Relaxed structures: PtSe2 on ZrNBr

In the stack, the two sheets are strained by up to about 3% to share a cell.

The stack (Br14N14Pt7Se14Zr14), relaxed in r2SCAN+rVV10:
63
Lattice="9.7005 0 0 4.8502 8.4009 0 0 0 26.7191" pbc="T T F"
Br 2.079 0.4 7.012
Br 8.314 1.601 7.012
Br 4.85 2.8 7.011
Br 11.087 4 7.01
Br 7.622 5.2 7.01
Br 4.157 6.4 7.012
Br 10.393 7.601 7.01
Zr 0 0 8.984
Zr 6.236 1.2 8.985
Zr 2.772 2.4 8.985
Zr 9.008 3.601 8.985
Zr 5.543 4.801 8.985
Zr 11.779 6 8.985
Zr 8.315 7.2 8.985
N 4.157 0.8 9.418
N 10.393 2.001 9.418
N 6.929 3.2 9.418
N 3.464 4.4 9.418
N 9.7 5.601 9.417
N 6.237 6.801 9.418
N 12.472 8 9.418
N 0 0 11.141
N 6.236 1.2 11.14
N 2.77 2.4 11.14
N 9.008 3.602 11.141
N 5.543 4.801 11.141
N 11.779 5.999 11.141
N 8.316 7.2 11.141
Zr 4.158 0.801 11.571
Zr 10.392 2.001 11.573
Zr 6.928 3.2 11.571
Zr 3.465 4.399 11.572
Zr 9.701 5.601 11.573
Zr 6.237 6.801 11.574
Zr 12.472 8 11.573
Br 2.08 0.395 13.549
Br 8.316 1.607 13.543
Br 4.846 2.798 13.53
Br 7.618 5.205 13.548
Br 10.402 7.601 13.543
Br 11.084 3.997 13.551
Br 4.156 6.401 13.551
Se 12.088 5.373 17.049
Se 5.857 6.571 17.049
Se 7.929 0.564 17.055
Se 1.694 1.775 17.051
Se 5.164 2.972 17.065
Se 8.629 4.167 17.051
Se 9.312 7.771 17.055
Pt 0.311 0.17 18.391
Pt 3.774 1.371 18.394
Pt 7.24 2.569 18.395
Pt 10.705 3.771 18.392
Pt 4.467 4.973 18.392
Pt 7.932 6.169 18.392
Pt 11.394 7.37 18.393
Se 5.852 0.97 19.733
Se 9.32 2.17 19.732
Se 3.082 3.372 19.733
Se 6.545 4.57 19.733
Se 10.01 5.769 19.734
Se 13.474 6.971 19.73
Se 7.239 8.17 19.731
